Relaxed structures from a DFT study of interstitial C at the (211) twin boundary in C11b WSi2

They can include metastable forms and reference structures, such as a clean host or a free molecule. Learned potentials proposed many of the starting structures, and made any amorphous part.

A periodic cell (CSi108W54), relaxed in r2SCAN with the first 27 atoms held:
163
Lattice="9.3358 3.9674 0 -2.8725 7.9348 0 0 0 25.8618" pbc="T T T"
W 0.801 2.884 0
Si 3.208 4.11 0
Si 0.976 5.38 0
Si 8.158 5.38 0
W 2.955 6.852 0
Si -1.82 8.077 0
Si 5.362 8.077 0
Si 3.13 9.347 0
W 5.109 10.819 0
Si 2.856 1.69 1.214
Si 5.011 5.657 1.214
Si 7.165 9.625 1.214
W 5.042 3.079 1.57
W 0.015 7.047 1.57
W 7.197 7.046 1.57
Si 0.013 4.447 1.991
Si 7.195 4.447 1.991
Si 2.168 8.414 1.991
Si 0.013 4.447 23.871
Si 7.195 4.447 23.871
Si 2.168 8.414 23.871
W 5.042 3.079 24.292
W 0.015 7.047 24.292
W 7.197 7.046 24.292
Si 2.856 1.69 24.648
Si 5.011 5.657 24.648
Si 7.165 9.625 24.648
Si 0.036 1.904 2.437
Si 2.191 5.871 2.435
Si 4.345 9.84 2.437
W 2.143 3.312 2.951
W 4.298 7.28 2.951
W 6.452 11.247 2.951
Si 4.285 4.708 3.416
Si -0.743 8.676 3.417
Si 6.438 8.676 3.416
Si 4.316 2.172 3.852
Si -0.713 6.141 3.853
Si 6.469 6.141 3.854
W -0.718 3.568 4.336
W 6.462 3.568 4.335
W 1.436 7.534 4.333
Si 1.431 4.981 4.825
Si 8.611 4.982 4.829
Si 3.585 8.95 4.826
Si 1.444 2.439 5.254
Si 3.598 6.407 5.252
Si 5.75 10.375 5.257
W 3.595 3.833 5.755
W -1.436 7.805 5.755
W 5.745 7.803 5.754
Si -1.441 5.236 6.215
Si 5.742 5.234 6.219
Si 0.715 9.2 6.217
Si 5.747 2.697 6.684
Si 0.719 6.662 6.677
Si 7.9 6.664 6.678
W 2.87 8.061 7.15
W 0.722 4.098 7.155
W 7.889 4.097 7.153
Si 0.71 1.523 7.646
Si 2.877 5.49 7.615
Si 5.014 9.46 7.644
Si 2.88 2.945 8.075
Si -2.157 6.919 8.077
Si 5.029 6.914 8.075
W 7.174 8.331 8.546
W 5.018 4.362 8.579
W 0.011 8.317 8.562
Si -0.01 5.762 9.037
Si 7.171 5.762 9.05
Si 2.151 9.719 9.055
Si -0.009 3.225 9.477
Si 7.201 3.227 9.498
Si 2.177 7.18 9.467
W 0.016 0.669 9.952
W 2.162 4.595 9.982
W 4.311 8.582 9.955
Si 2.147 2.031 10.422
Si 6.405 10.004 10.435
Si 4.285 6.021 10.481
Si 4.348 3.468 10.927
Si -0.741 7.454 10.919
Si 6.428 7.458 10.909
W -0.848 4.88 11.33
W 6.471 4.857 11.348
W 1.42 8.793 11.347
Si -0.727 2.296 11.727
Si 1.511 6.265 11.736
Si 3.623 10.2 11.723
Si 1.436 3.688 12.316
W 1.372 1.145 12.901
W 3.661 5.036 12.919
Si 5.557 6.537 12.932
Si -1.779 6.604 12.924
W 5.644 9.029 12.931
Si 3.468 2.521 12.982
Si 8.271 3.864 12.963
C 0.485 5.152 12.968
Si 3.28 7.754 12.961
Si -0.719 2.31 14.16
Si 1.538 6.182 14.17
Si 3.603 10.206 14.157
W -0.883 4.883 14.519
W 6.454 4.854 14.524
W 1.426 8.766 14.521
Si -0.738 7.451 14.942
Si 4.309 3.494 14.967
Si 6.419 7.451 14.963
Si 2.107 2.081 15.364
Si 4.277 6.028 15.396
Si 6.404 10.011 15.432
W 0.007 0.662 15.9
W 4.309 8.585 15.906
W 2.187 4.625 15.966
Si 0.021 3.244 16.339
Si 7.197 3.228 16.375
Si 2.173 7.178 16.412
Si -0.011 5.766 16.823
Si 7.178 5.767 16.815
Si 2.143 9.719 16.807
W 5.03 4.36 17.295
W -0.001 8.33 17.291
W 7.176 8.332 17.312
Si 2.877 2.936 17.79
Si -2.156 6.922 17.785
Si 5.028 6.914 17.791
Si 0.706 1.531 18.204
Si 2.869 5.491 18.234
Si 5.016 9.461 18.219
W 0.709 4.096 18.715
W 7.894 4.098 18.715
W 2.871 8.066 18.723
Si 5.746 2.698 19.179
Si 0.716 6.667 19.179
Si 7.902 6.665 19.181
Si -1.442 5.238 19.645
Si 5.742 5.235 19.645
Si 0.713 9.201 19.643
W 3.595 3.834 20.113
W -1.436 7.807 20.108
W 5.745 7.804 20.11
Si 1.442 2.44 20.604
Si 3.598 6.407 20.609
Si 5.752 10.376 20.605
Si 1.429 4.983 21.03
Si 8.612 4.985 21.031
Si 3.586 8.952 21.037
W -0.719 3.569 21.531
W 6.464 3.568 21.531
W 1.436 7.535 21.531
Si 4.314 2.173 22.007
Si -0.713 6.142 22.007
Si 6.469 6.141 22.008
Si 4.285 4.709 22.445
Si -0.742 8.677 22.443
Si 6.439 8.678 22.445
W 2.143 3.313 22.913
W 4.298 7.281 22.915
W 6.453 11.248 22.912
Si 0.036 1.905 23.422
Si 2.19 5.871 23.423
Si 4.345 9.84 23.424

A periodic cell (CSi108W54), relaxed in r2SCAN with the first 27 atoms held:
163
Lattice="9.3358 3.9674 0 -2.8725 7.9348 0 0 0 25.8618" pbc="T T T"
W 0.801 2.884 0
Si 3.208 4.11 0
Si 0.976 5.38 0
Si 8.158 5.38 0
W 2.955 6.852 0
Si -1.82 8.077 0
Si 5.362 8.077 0
Si 3.13 9.347 0
W 5.109 10.819 0
Si 2.856 1.69 1.214
Si 5.011 5.657 1.214
Si 7.165 9.625 1.214
W 5.042 3.079 1.57
W 0.015 7.047 1.57
W 7.197 7.046 1.57
Si 0.013 4.447 1.991
Si 7.195 4.447 1.991
Si 2.168 8.414 1.991
Si 0.013 4.447 23.871
Si 7.195 4.447 23.871
Si 2.168 8.414 23.871
W 5.042 3.079 24.292
W 0.015 7.047 24.292
W 7.197 7.046 24.292
Si 2.856 1.69 24.648
Si 5.011 5.657 24.648
Si 7.165 9.625 24.648
Si 0.034 1.904 2.439
Si 2.188 5.871 2.437
Si 4.342 9.839 2.439
W 2.14 3.311 2.956
W 4.295 7.279 2.957
W 6.449 11.246 2.957
Si 4.282 4.707 3.417
Si -0.746 8.675 3.417
Si 6.436 8.675 3.419
Si 4.312 2.172 3.853
Si -0.716 6.141 3.855
Si 6.466 6.14 3.855
W -0.723 3.568 4.343
W 6.458 3.568 4.341
W 1.431 7.535 4.34
Si 1.426 4.982 4.828
Si 8.607 4.981 4.832
Si 3.58 8.949 4.832
Si 1.44 2.439 5.256
Si 3.593 6.408 5.256
Si 5.746 10.374 5.26
W 3.588 3.834 5.764
W -1.441 7.804 5.763
W 5.742 7.805 5.765
Si -1.446 5.234 6.221
Si 5.736 5.234 6.221
Si 0.71 9.199 6.221
Si 5.742 2.697 6.686
Si 0.713 6.666 6.688
Si 7.895 6.668 6.683
W 0.717 4.101 7.165
W 7.885 4.098 7.165
W 2.862 8.06 7.164
Si 0.708 1.52 7.646
Si 2.87 5.489 7.621
Si 5.009 9.46 7.652
Si 2.869 2.948 8.085
Si -2.158 6.915 8.079
Si 5.019 6.921 8.084
W 5.007 4.364 8.586
W 0.001 8.316 8.578
W 7.174 8.338 8.584
Si 7.15 5.758 9.038
Si -0.015 5.759 9.054
Si 2.143 9.718 9.053
Si -0.011 3.216 9.461
Si 7.191 3.22 9.505
Si 2.173 7.181 9.503
W 0.011 0.664 9.957
W 2.142 4.593 10.017
W 4.305 8.591 9.963
Si 2.135 2.029 10.467
Si 4.267 6.027 10.479
Si 6.415 10.005 10.482
Si 4.319 3.447 10.916
Si -0.742 7.448 10.918
Si 6.403 7.469 10.914
W 6.422 4.853 11.349
W 1.413 8.801 11.344
W -0.775 4.847 11.365
Si 8.454 6.189 11.61
Si 3.597 10.205 11.744
Si 1.418 6.283 11.764
Si 1.563 3.758 12.31
W 1.343 1.111 12.914
C -0.084 3.304 12.945
W 3.562 5.023 12.928
Si 5.49 6.541 12.934
Si -1.738 6.558 12.94
W 5.656 9.025 12.927
Si 3.457 2.488 12.987
Si 8.26 3.844 12.95
Si 3.259 7.767 12.973
Si 1.422 6.18 14.129
Si 3.592 10.217 14.135
Si 8.492 6.224 14.294
W -0.78 4.845 14.507
W 6.433 4.858 14.513
W 1.434 8.777 14.527
Si -0.721 7.445 14.948
Si 6.416 7.466 14.95
Si 4.298 3.476 14.972
Si 2.126 2.062 15.364
Si 4.263 6.03 15.391
Si 6.427 10 15.389
W 0.016 0.653 15.9
W 2.174 4.617 15.916
W 4.317 8.593 15.892
Si 0.038 3.238 16.378
Si 7.203 3.222 16.364
Si 2.18 7.172 16.367
Si -0.006 5.764 16.805
Si 7.166 5.763 16.826
Si 2.151 9.719 16.81
W 5.032 4.364 17.281
W 0.002 8.33 17.281
W 7.182 8.339 17.282
Si 2.878 2.945 17.78
Si -2.146 6.918 17.785
Si 5.027 6.921 17.781
Si 0.714 1.526 18.209
Si 2.868 5.49 18.213
Si 5.019 9.46 18.21
W 0.715 4.099 18.706
W 7.898 4.1 18.702
W 2.872 8.064 18.706
Si 5.749 2.699 19.174
Si 0.722 6.667 19.172
Si 7.904 6.67 19.178
Si -1.439 5.236 19.639
Si 5.742 5.236 19.64
Si 0.716 9.201 19.639
W 3.595 3.836 20.1
W -1.432 7.805 20.101
W 5.748 7.805 20.1
Si 1.445 2.441 20.602
Si 3.598 6.408 20.602
Si 5.753 10.376 20.601
Si 1.432 4.984 21.03
Si 8.613 4.983 21.029
Si 3.586 8.951 21.029
W -0.718 3.569 21.524
W 6.464 3.569 21.523
W 1.436 7.536 21.524
Si 4.316 2.173 22.006
Si -0.711 6.141 22.005
Si 6.47 6.141 22.006
Si 4.285 4.709 22.443
Si -0.742 8.676 22.443
Si 6.439 8.676 22.443
W 2.143 3.313 22.908
W 4.298 7.28 22.907
W 6.452 11.248 22.907
Si 0.036 1.904 23.421
Si 2.19 5.872 23.422
Si 4.344 9.84 23.421

A periodic cell (CSi108W54), relaxed in r2SCAN with the first 27 atoms held:
163
Lattice="9.3358 3.9674 0 -2.8725 7.9348 0 0 0 25.8618" pbc="T T T"
W 0.801 2.884 0
Si 3.208 4.11 0
Si 0.976 5.38 0
Si 8.158 5.38 0
W 2.955 6.852 0
Si -1.82 8.077 0
Si 5.362 8.077 0
Si 3.13 9.347 0
W 5.109 10.819 0
Si 2.856 1.69 1.214
Si 5.011 5.657 1.214
Si 7.165 9.625 1.214
W 5.042 3.079 1.57
W 0.015 7.047 1.57
W 7.197 7.046 1.57
Si 0.013 4.447 1.991
Si 7.195 4.447 1.991
Si 2.168 8.414 1.991
Si 0.013 4.447 23.871
Si 7.195 4.447 23.871
Si 2.168 8.414 23.871
W 5.042 3.079 24.292
W 0.015 7.047 24.292
W 7.197 7.046 24.292
Si 2.856 1.69 24.648
Si 5.011 5.657 24.648
Si 7.165 9.625 24.648
Si 0.036 1.905 2.441
Si 2.192 5.872 2.437
Si 4.346 9.84 2.44
W 2.143 3.311 2.955
W 4.299 7.281 2.954
W 6.454 11.247 2.957
Si 4.287 4.707 3.418
Si -0.741 8.676 3.42
Si 6.441 8.676 3.421
Si 4.318 2.172 3.852
Si -0.711 6.141 3.857
Si 6.472 6.141 3.856
W -0.716 3.569 4.344
W 6.465 3.568 4.338
W 1.437 7.536 4.337
Si 1.434 4.983 4.828
Si 8.614 4.982 4.834
Si 3.588 8.951 4.832
Si 1.448 2.44 5.26
Si 3.604 6.41 5.252
Si 5.754 10.375 5.263
W 3.598 3.833 5.76
W -1.431 7.805 5.767
W 5.752 7.805 5.766
Si -1.436 5.235 6.226
Si 5.747 5.235 6.223
Si 0.719 9.201 6.225
Si 5.751 2.698 6.688
Si 0.723 6.668 6.686
Si 7.904 6.663 6.686
W 0.732 4.104 7.167
W 7.896 4.097 7.162
W 2.872 8.064 7.157
Si 2.889 5.504 7.588
Si 0.719 1.519 7.654
Si 5.021 9.46 7.655
Si 2.88 2.95 8.095
Si -2.15 6.915 8.09
Si 5.037 6.92 8.086
W 5.012 4.366 8.583
W 0.013 8.322 8.586
W 7.192 8.332 8.586
Si -0.004 5.768 9.042
Si 7.173 5.756 9.059
Si 2.157 9.722 9.055
Si -0.006 3.195 9.466
Si 7.212 3.218 9.508
Si 2.188 7.174 9.502
W 0.018 0.652 9.961
W 2.148 4.586 10.009
W 4.322 8.585 9.958
Si 2.127 2.033 10.487
Si 4.292 6.031 10.479
Si 6.43 9.999 10.48
Si 4.331 3.464 10.922
Si -0.73 7.437 10.929
Si 6.453 7.448 10.933
W 6.458 4.847 11.346
W 1.432 8.811 11.345
W -0.719 4.843 11.351
Si -0.729 2.254 11.719
Si 3.62 10.205 11.734
Si 1.408 6.349 11.808
C 1.371 4.395 11.903
Si 3.398 2.511 12.919
Si 8.288 3.817 12.944
W 3.51 5.03 12.902
Si -1.691 6.514 12.94
Si 5.477 6.512 12.921
W 5.673 9.008 12.927
W 1.363 1.067 12.972
Si 3.262 7.791 12.974
Si 1.234 3.636 13.554
Si -0.759 2.269 14.121
Si 3.594 10.217 14.132
Si 1.364 6.307 14.154
W -0.783 4.854 14.548
W 6.44 4.856 14.512
W 1.405 8.825 14.539
Si 4.311 3.477 14.938
Si 6.429 7.45 14.929
Si -0.76 7.454 14.955
Si 2.138 2.028 15.428
Si 4.261 6.025 15.372
Si 6.398 10.001 15.395
W 2.135 4.601 15.83
W -0.003 0.659 15.903
W 4.3 8.586 15.891
Si -0.022 3.209 16.39
Si 7.189 3.224 16.36
Si 2.164 7.188 16.369
Si -0.023 5.764 16.818
Si 7.156 5.759 16.805
Si 2.142 9.729 16.814
W 5.006 4.368 17.28
W -0.003 8.325 17.304
W 7.163 8.333 17.289
Si 2.865 2.954 17.778
Si -2.165 6.92 17.778
Si 5.019 6.919 17.774
Si 0.701 1.521 18.215
Si 2.862 5.491 18.227
Si 5.007 9.46 18.209
W 0.713 4.1 18.698
W 7.882 4.098 18.704
W 2.86 8.063 18.702
Si 5.739 2.7 19.176
Si 0.711 6.666 19.18
Si 7.89 6.666 19.175
Si -1.451 5.235 19.637
Si 5.734 5.237 19.637
Si 0.706 9.204 19.642
W 3.586 3.836 20.1
W -1.444 7.804 20.104
W 5.737 7.804 20.101
Si 1.437 2.44 20.604
Si 3.591 6.408 20.602
Si 5.744 10.375 20.601
Si 1.424 4.983 21.032
Si 8.605 4.982 21.029
Si 3.579 8.95 21.029
W -0.723 3.569 21.521
W 6.457 3.569 21.524
W 1.431 7.536 21.525
Si 4.311 2.173 22.008
Si -0.717 6.141 22.006
Si 6.465 6.141 22.005
Si 4.281 4.709 22.443
Si -0.747 8.676 22.443
Si 6.435 8.676 22.442
W 2.14 3.312 22.908
W 4.294 7.279 22.908
W 6.448 11.247 22.908
Si 0.033 1.905 23.42
Si 2.188 5.872 23.422
Si 4.341 9.839 23.42

A periodic cell (CSi108W54), relaxed in r2SCAN with the first 27 atoms held:
163
Lattice="9.3358 3.9674 0 -2.8725 7.9348 0 0 0 25.8618" pbc="T T T"
W 0.801 2.884 0
Si 3.208 4.11 0
Si 0.976 5.38 0
Si 8.158 5.38 0
W 2.955 6.852 0
Si -1.82 8.077 0
Si 5.362 8.077 0
Si 3.13 9.347 0
W 5.109 10.819 0
Si 2.856 1.69 1.214
Si 5.011 5.657 1.214
Si 7.165 9.625 1.214
W 5.042 3.079 1.57
W 0.015 7.047 1.57
W 7.197 7.046 1.57
Si 0.013 4.447 1.991
Si 7.195 4.447 1.991
Si 2.168 8.414 1.991
Si 0.013 4.447 23.871
Si 7.195 4.447 23.871
Si 2.168 8.414 23.871
W 5.042 3.079 24.292
W 0.015 7.047 24.292
W 7.197 7.046 24.292
Si 2.856 1.69 24.648
Si 5.011 5.657 24.648
Si 7.165 9.625 24.648
Si 0.037 1.905 2.44
Si 2.19 5.872 2.441
Si 4.346 9.84 2.437
W 2.145 3.313 2.958
W 4.298 7.279 2.955
W 6.453 11.248 2.955
Si 4.286 4.709 3.42
Si -0.74 8.677 3.421
Si 6.441 8.675 3.418
Si 4.316 2.174 3.857
Si -0.71 6.142 3.856
Si 6.472 6.14 3.852
W -0.716 3.569 4.339
W 6.463 3.569 4.337
W 1.438 7.537 4.344
Si 1.432 4.983 4.834
Si 8.614 4.985 4.833
Si 3.587 8.951 4.828
Si 1.445 2.441 5.263
Si 3.601 6.408 5.26
Si 5.757 10.378 5.252
W 3.595 3.839 5.767
W -1.43 7.805 5.766
W 5.752 7.802 5.76
Si -1.435 5.236 6.223
Si 5.745 5.234 6.225
Si 0.718 9.204 6.226
Si 5.749 2.702 6.686
Si 0.722 6.664 6.687
Si 7.905 6.667 6.688
W 0.713 4.098 7.163
W 7.898 4.098 7.158
W 2.886 8.073 7.168
Si 5.043 9.473 7.588
Si 0.712 1.526 7.655
Si 2.873 5.488 7.654
Si 2.876 2.949 8.09
Si -2.145 6.921 8.086
Si 5.034 6.918 8.094
W 5.039 4.356 8.587
W 0.009 8.333 8.586
W 7.165 8.335 8.583
Si 2.15 9.737 9.042
Si -0.009 5.757 9.059
Si 7.183 5.756 9.056
Si 0.029 3.219 9.508
Si 7.214 3.209 9.502
Si 2.147 7.164 9.466
W 0.011 0.652 9.959
W 2.171 4.621 9.961
W 4.301 8.555 10.01
Si 2.119 2.066 10.48
Si 4.281 6.002 10.487
Si 6.445 10 10.48
Si 4.295 3.471 10.929
Si -0.73 7.449 10.934
Si 6.484 7.433 10.923
W -0.725 4.848 11.346
W 6.457 4.845 11.345
W 1.435 8.811 11.351
Si -0.69 2.272 11.734
Si 1.424 6.223 11.72
Si 3.56 10.318 11.807
C 3.522 8.364 11.905
W 1.362 1.074 12.927
Si 3.333 2.547 12.939
Si 1.105 3.818 12.946
Si -1.707 6.514 12.921
Si 5.55 6.479 12.919
W 5.663 8.998 12.904
Si 8.286 3.825 12.976
W 3.515 5.036 12.972
Si 3.387 7.603 13.556
Si -0.717 2.283 14.132
Si 1.392 6.238 14.121
Si 3.517 10.275 14.154
W -0.744 4.857 14.512
W 6.429 4.858 14.539
W 1.368 8.823 14.547
Si 6.463 7.444 14.939
Si -0.755 7.451 14.929
Si 4.265 3.487 14.954
Si 2.086 2.067 15.395
Si 4.29 5.996 15.428
Si 6.412 9.993 15.373
W 4.287 8.569 15.83
W -0.012 0.652 15.891
W 2.149 4.627 15.903
Si 0.005 3.225 16.36
Si 7.189 3.221 16.369
Si 2.13 7.177 16.391
Si -0.028 5.76 16.805
Si 7.167 5.762 16.814
Si 2.129 9.732 16.818
W 5.021 4.359 17.303
W -0.02 8.333 17.289
W 7.158 8.336 17.28
Si 2.86 2.953 17.778
Si -2.164 6.92 17.774
Si 5.017 6.922 17.779
Si 0.696 1.525 18.209
Si 2.854 5.489 18.215
Si 5.014 9.459 18.227
W 0.698 4.099 18.703
W 7.885 4.096 18.702
W 2.866 8.068 18.698
Si 5.736 2.699 19.18
Si 0.707 6.667 19.176
Si 7.891 6.668 19.176
Si -1.449 5.237 19.637
Si 5.732 5.237 19.642
Si 0.701 9.203 19.637
W 3.582 3.837 20.104
W -1.445 7.804 20.101
W 5.739 7.804 20.1
Si 1.434 2.441 20.601
Si 3.59 6.408 20.604
Si 5.744 10.376 20.602
Si 1.422 4.983 21.029
Si 8.605 4.983 21.029
Si 3.578 8.95 21.032
W -0.725 3.569 21.524
W 6.457 3.569 21.525
W 1.43 7.537 21.521
Si 4.309 2.174 22.006
Si -0.718 6.142 22.006
Si 6.465 6.141 22.008
Si 4.28 4.709 22.443
Si -0.747 8.676 22.442
Si 6.435 8.676 22.443
W 2.139 3.312 22.908
W 4.294 7.28 22.908
W 6.447 11.247 22.907
Si 0.032 1.905 23.42
Si 2.187 5.872 23.42
Si 4.341 9.839 23.422

A periodic cell (CSi108W54), relaxed in r2SCAN with the first 27 atoms held:
163
Lattice="9.3358 3.9674 0 -2.8725 7.9348 0 0 0 25.8618" pbc="T T T"
W 0.801 2.884 0
Si 3.208 4.11 0
Si 0.976 5.38 0
Si 8.158 5.38 0
W 2.955 6.852 0
Si -1.82 8.077 0
Si 5.362 8.077 0
Si 3.13 9.347 0
W 5.109 10.819 0
Si 2.856 1.69 1.214
Si 5.011 5.657 1.214
Si 7.165 9.625 1.214
W 5.042 3.079 1.57
W 0.015 7.047 1.57
W 7.197 7.046 1.57
Si 0.013 4.447 1.991
Si 7.195 4.447 1.991
Si 2.168 8.414 1.991
Si 0.013 4.447 23.871
Si 7.195 4.447 23.871
Si 2.168 8.414 23.871
W 5.042 3.079 24.292
W 0.015 7.047 24.292
W 7.197 7.046 24.292
Si 2.856 1.69 24.648
Si 5.011 5.657 24.648
Si 7.165 9.625 24.648
Si 0.043 1.905 2.439
Si 2.197 5.871 2.437
Si 4.352 9.839 2.437
W 2.152 3.312 2.958
W 4.307 7.28 2.956
W 6.461 11.248 2.956
Si 4.296 4.707 3.42
Si -0.732 8.676 3.421
Si 6.451 8.676 3.421
Si 4.329 2.171 3.854
Si -0.699 6.141 3.859
Si 6.484 6.141 3.856
W -0.701 3.569 4.347
W 6.479 3.568 4.34
W 1.451 7.534 4.339
Si 1.449 4.981 4.832
Si 8.633 4.982 4.834
Si 3.605 8.948 4.83
Si 1.465 2.439 5.263
Si 3.619 6.405 5.258
Si 5.773 10.375 5.262
W 3.617 3.832 5.768
W -1.413 7.805 5.765
W 5.771 7.804 5.763
Si -1.414 5.234 6.228
Si 5.774 5.235 6.218
Si 0.741 9.198 6.221
Si 5.78 2.695 6.681
Si 0.745 6.663 6.691
Si 7.931 6.668 6.69
W 0.76 4.101 7.181
W 7.926 4.098 7.168
W 2.901 8.054 7.162
Si 2.912 5.482 7.627
Si 0.749 1.524 7.662
Si 5.053 9.457 7.651
Si 2.91 2.946 8.099
Si -2.114 6.918 8.089
Si 5.067 6.917 8.083
W 5.059 4.366 8.572
W 0.053 8.307 8.569
W 7.216 8.33 8.579
Si 2.198 9.707 9.028
Si 0.026 5.758 9.064
Si 7.21 5.766 9.052
Si 0.045 3.23 9.501
Si 7.249 3.221 9.503
Si 2.224 7.158 9.497
W 0.07 0.677 9.972
W 4.352 8.581 9.951
W 2.198 4.552 10.101
Si 2.211 2.034 10.483
Si 4.319 6.016 10.479
Si 6.445 10.007 10.47
Si 4.45 3.44 10.852
Si -0.693 7.463 10.923
Si 6.462 7.462 10.93
W 6.502 4.854 11.346
W 1.491 8.786 11.316
W -0.783 4.9 11.351
Si -0.748 2.272 11.679
Si 1.428 6.276 11.748
Si 3.67 10.196 11.743
C 2.075 3.405 12.126
W 1.331 1.149 12.932
Si 3.567 2.503 12.892
W 3.511 5.001 12.895
Si 5.484 6.519 12.897
Si -1.734 6.581 12.925
W 5.669 9.015 12.943
Si 8.282 3.836 12.982
Si 3.28 7.774 13.02
Si 0.681 3.818 13.14
Si 1.379 6.227 14.129
Si 3.551 10.23 14.124
Si 8.517 6.215 14.206
W 6.392 4.865 14.513
W 1.372 8.795 14.516
W -0.863 4.893 14.56
Si -0.784 7.471 14.944
Si 6.374 7.457 14.944
Si 4.239 3.485 14.954
Si 2.067 2.073 15.358
Si 4.219 6.029 15.376
Si 6.339 10.02 15.406
W -0.045 0.659 15.908
W 2.113 4.614 15.878
W 4.256 8.589 15.879
Si -0.037 3.23 16.393
Si 7.144 3.229 16.369
Si 2.123 7.178 16.372
Si -0.055 5.769 16.82
Si 7.121 5.766 16.818
Si 2.101 9.724 16.803
W 4.98 4.367 17.28
W -0.043 8.335 17.284
W 7.126 8.335 17.292
Si 2.834 2.95 17.774
Si -2.192 6.921 17.789
Si 4.985 6.921 17.778
Si 0.674 1.526 18.215
Si 2.827 5.49 18.211
Si 4.976 9.461 18.21
W 0.68 4.102 18.704
W 7.857 4.099 18.706
W 2.832 8.066 18.7
Si 5.712 2.701 19.175
Si 0.686 6.67 19.176
Si 7.866 6.668 19.18
Si -1.473 5.237 19.641
Si 5.708 5.237 19.638
Si 0.683 9.205 19.637
W 3.564 3.837 20.098
W -1.463 7.806 20.102
W 5.716 7.805 20.101
Si 1.419 2.441 20.603
Si 3.571 6.409 20.601
Si 5.725 10.376 20.602
Si 1.408 4.984 21.03
Si 8.588 4.983 21.03
Si 3.561 8.951 21.029
W -0.738 3.57 21.523
W 6.442 3.569 21.523
W 1.416 7.537 21.523
Si 4.298 2.174 22.006
Si -0.729 6.142 22.007
Si 6.452 6.141 22.006
Si 4.271 4.709 22.443
Si -0.756 8.676 22.445
Si 6.425 8.676 22.444
W 2.131 3.312 22.907
W 4.285 7.279 22.906
W 6.44 11.247 22.906
Si 0.027 1.904 23.419
Si 2.181 5.872 23.42
Si 4.335 9.839 23.418

A periodic cell (CSi108W54), relaxed in r2SCAN with the first 27 atoms held:
163
Lattice="9.3358 3.9674 0 -2.8725 7.9348 0 0 0 25.8618" pbc="T T T"
W 0.801 2.884 0
Si 3.208 4.11 0
Si 0.976 5.38 0
Si 8.158 5.38 0
W 2.955 6.852 0
Si -1.82 8.077 0
Si 5.362 8.077 0
Si 3.13 9.347 0
W 5.109 10.819 0
Si 2.856 1.69 1.214
Si 5.011 5.657 1.214
Si 7.165 9.625 1.214
W 5.042 3.079 1.57
W 0.015 7.047 1.57
W 7.197 7.046 1.57
Si 0.013 4.447 1.991
Si 7.195 4.447 1.991
Si 2.168 8.414 1.991
Si 0.013 4.447 23.871
Si 7.195 4.447 23.871
Si 2.168 8.414 23.871
W 5.042 3.079 24.292
W 0.015 7.047 24.292
W 7.197 7.046 24.292
Si 2.856 1.69 24.648
Si 5.011 5.657 24.648
Si 7.165 9.625 24.648
Si 0.036 1.904 2.438
Si 2.19 5.872 2.439
Si 4.343 9.839 2.439
W 2.143 3.313 2.952
W 4.297 7.28 2.953
W 6.452 11.248 2.953
Si 4.284 4.708 3.418
Si -0.742 8.676 3.418
Si 6.438 8.676 3.417
Si 4.314 2.173 3.856
Si -0.712 6.142 3.854
Si 6.468 6.14 3.855
W -0.719 3.569 4.334
W 6.462 3.567 4.335
W 1.435 7.536 4.336
Si 1.43 4.983 4.831
Si 8.611 4.982 4.829
Si 3.584 8.95 4.833
Si 1.444 2.439 5.255
Si 3.596 6.408 5.26
Si 5.751 10.374 5.256
W 3.591 3.835 5.759
W -1.435 7.805 5.758
W 5.746 7.803 5.758
Si -1.441 5.237 6.215
Si 5.739 5.233 6.219
Si 0.714 9.202 6.224
Si 5.745 2.697 6.687
Si 0.721 6.67 6.682
Si 7.904 6.666 6.676
W 7.894 4.095 7.147
W 0.715 4.095 7.154
W 2.867 8.065 7.155
Si 5.017 9.458 7.647
Si 0.71 1.528 7.652
Si 2.865 5.492 7.65
Si 2.875 2.949 8.084
Si -2.156 6.928 8.084
Si 5.023 6.913 8.076
W 5.024 4.359 8.571
W -0.002 8.328 8.585
W 7.189 8.336 8.566
Si 7.186 5.746 9.018
Si 0.01 5.756 9.002
Si 2.144 9.724 9.062
Si 0.017 3.233 9.514
Si 7.201 3.212 9.5
Si 2.177 7.192 9.507
W 0.009 0.654 9.953
W 2.158 4.626 9.96
W 4.315 8.588 9.965
Si 6.427 9.992 10.445
Si 2.117 2.076 10.49
Si 4.258 6.01 10.479
Si 6.389 7.397 10.803
Si 4.305 3.47 10.926
Si -0.73 7.486 10.919
W 6.452 4.838 11.306
W -0.748 4.876 11.389
W 1.415 8.816 11.352
Si -0.778 2.285 11.723
Si 1.453 6.254 11.722
Si 3.586 10.212 11.766
W 1.293 1.16 12.931
Si 3.356 2.546 12.93
Si 1.194 3.851 12.934
Si 8.244 3.857 12.931
W 3.515 5.043 12.931
Si 5.564 6.459 12.931
Si -1.729 6.642 12.931
C 7.757 7.668 12.931
Si 3.315 7.78 12.931
W 5.875 8.859 12.931
Si -0.779 2.285 14.138
Si 1.452 6.255 14.14
Si 3.586 10.212 14.096
W -0.749 4.876 14.474
W 1.414 8.817 14.51
W 6.451 4.838 14.556
Si 4.304 3.47 14.936
Si -0.73 7.486 14.943
Si 6.388 7.398 15.059
Si 2.116 2.077 15.372
Si 4.257 6.01 15.383
Si 6.426 9.992 15.416
W 0.008 0.654 15.909
W 2.157 4.627 15.902
W 4.313 8.588 15.896
Si 0.016 3.233 16.348
Si 7.201 3.212 16.362
Si 2.176 7.192 16.356
Si 7.185 5.746 16.843
Si 2.143 9.724 16.799
Si 0.009 5.757 16.86
W 5.023 4.359 17.291
W -0.003 8.328 17.277
W 7.188 8.336 17.295
Si 2.874 2.949 17.778
Si -2.157 6.928 17.778
Si 5.022 6.913 17.786
Si 0.71 1.528 18.21
Si 2.865 5.492 18.212
Si 5.016 9.457 18.215
W 0.714 4.095 18.708
W 7.893 4.095 18.715
W 2.867 8.065 18.707
Si 5.744 2.697 19.175
Si 0.721 6.67 19.18
Si 7.903 6.665 19.186
Si -1.441 5.237 19.647
Si 5.739 5.233 19.643
Si 0.713 9.203 19.638
W 3.59 3.835 20.103
W -1.436 7.805 20.103
W 5.746 7.803 20.104
Si 1.443 2.439 20.607
Si 3.596 6.408 20.602
Si 5.75 10.374 20.606
Si 1.43 4.983 21.03
Si 8.611 4.982 21.033
Si 3.584 8.95 21.029
W -0.719 3.569 21.528
W 6.461 3.567 21.527
W 1.435 7.536 21.526
Si 4.314 2.173 22.006
Si -0.713 6.141 22.008
Si 6.468 6.14 22.007
Si 4.284 4.708 22.444
Si -0.742 8.676 22.443
Si 6.438 8.676 22.445
W 2.143 3.313 22.91
W 4.297 7.28 22.909
W 6.452 11.248 22.909
Si 0.036 1.904 23.424
Si 2.19 5.872 23.423
Si 4.344 9.839 23.423
